Relaxed surfaces of TeSeIn2Ge2 (R3m)

Miller indices refer to the conventional cell with roughly a = 4.1 Å, c = 35.7 Å. A slab's termination, or an adsorbate's site, needn't be the most stable one. Unless it was free, the lattice is the bulk crystal's, which may come from another functional.

A (0001) slab (2 Ge, 2 In, 1 Se and 1 Te atoms), relaxed in r2SCAN+rVV10 with the first 2 atoms held:
6
Lattice="4.1014 0 0 -2.0507 3.552 0 0 0 23.0731" pbc="T T F"
Ge 2.051 1.184 11.008
Ge 0 2.368 11.804
Se 0 0 7.175
In 2.051 1.184 8.384
In 0 2.368 14.419
Te 0 0 15.903

A (11-20) slab (12 Ge, 12 In, 6 Se and 6 Te atoms), relaxed in r2SCAN+rVV10:
36
Lattice="7.1039 0 0 2.368 12.0081 0 0 0 24.5936" pbc="T T F"
Te 6.824 4.012 6.525
Ge 7.331 11.851 6.923
Se 2.379 7.878 7.159
In 1.969 2.818 7.371
In 7.415 9.298 7.613
Ge 2.756 0.356 7.794
In 5.896 3.104 9.006
Te 3.463 4.528 9.048
Ge 5.89 0.474 9.246
Se 5.941 7.777 9.232
In 3.542 8.875 9.202
Ge 3.481 11.513 9.37
Te 7.06 4.53 11.172
Ge 2.397 0.465 11.315
In 2.376 3.105 11.276
Se 2.326 7.756 11.309
In 7.077 8.99 11.308
Ge 7.112 11.631 11.269
Ge 5.949 0.465 13.278
In 5.927 3.105 13.318
Se 5.878 7.756 13.285
In 3.525 8.99 13.285
Ge 3.56 11.631 13.324
Te 3.508 4.53 13.422
Ge 7.032 11.513 15.223
Ge 2.339 0.474 15.348
Se 2.389 7.777 15.361
In 7.094 8.875 15.391
Te 7.015 4.528 15.546
In 2.344 3.104 15.588
Ge 6.308 0.356 16.8
In 3.863 9.298 16.98
In 5.521 2.818 17.223
Se 5.931 7.878 17.435
Ge 3.779 11.851 17.671
Te 3.272 4.012 18.069

A (10-11) slab (10 Ge, 10 In, 5 Se and 5 Te atoms), relaxed in r2SCAN+rVV10 with the first 15 atoms held:
30
Lattice="4.1014 0 0 -2.0507 12.0663 0 0 0 31.7573" pbc="T T F"
Ge 2.051 11.91 11.961
In 2.051 9.299 12.219
Te 2.051 4.831 12.659
Se 0 8.206 13.516
In 0 3.471 13.983
Ge 0 0.867 14.24
Ge 2.051 0.192 15.496
In 0 9.647 15.753
Te 0 5.179 16.194
Se 2.051 8.555 17.051
In 2.051 3.82 17.518
Ge 2.051 1.216 17.774
Ge 0 0.54 19.031
In 2.051 9.996 19.288
Te 2.051 5.528 19.729
Ge 0 1.16 7.188
Ge 2.051 0.205 8.323
Te 0 3.595 8.57
In 0 9.775 8.944
Se 2.051 8.251 9.74
In 2.051 3.108 10.431
Ge 2.051 0.515 10.789
Se 0 8.969 20.591
In 0 4.157 21.049
Ge 0 1.537 21.234
Ge 2.051 0.733 22.426
In 0 10.166 23.029
In 2.051 2.946 23.85
Te 0 4.896 23.901
Se 2.051 9.306 24.26

A (10-17) slab (10 Ge, 10 In, 5 Se and 5 Te atoms), relaxed in r2SCAN+rVV10 with the first 12 atoms held:
30
Lattice="4.1014 0 0 -2.0507 14.5905 0 0 0 28.0705" pbc="T T F"
Ge 0 1.023 11.899
In 0 5.177 11.91
Se 2.051 11.11 12.131
Te 0 7.742 13.017
Ge 0 3.023 13.396
In 2.051 13.455 13.39
Ge 2.051 3.041 14.823
In 2.051 7.194 14.833
Se 0 13.128 15.054
Te 2.051 9.76 15.94
In 2.051 0.882 16.313
Ge 2.051 5.041 16.319
Te 0 2.326 7.027
In 2.051 11.139 7.601
Ge 2.051 13.999 7.739
Se 0 9.619 8.664
In 2.051 3.021 8.809
Ge 0 13.786 9.153
Te 2.051 5.593 9.944
In 0 11.526 10.504
Ge 2.051 1.132 10.584
Ge 0 4.936 17.657
In 0 9.169 17.778
Se 0 0.522 17.956
Ge 0 6.864 19.127
In 0 2.853 19.296
Te 0 11.236 19.804
Ge 2.051 6.735 20.57
In 2.051 9.419 20.631
Se 2.051 3.103 20.821
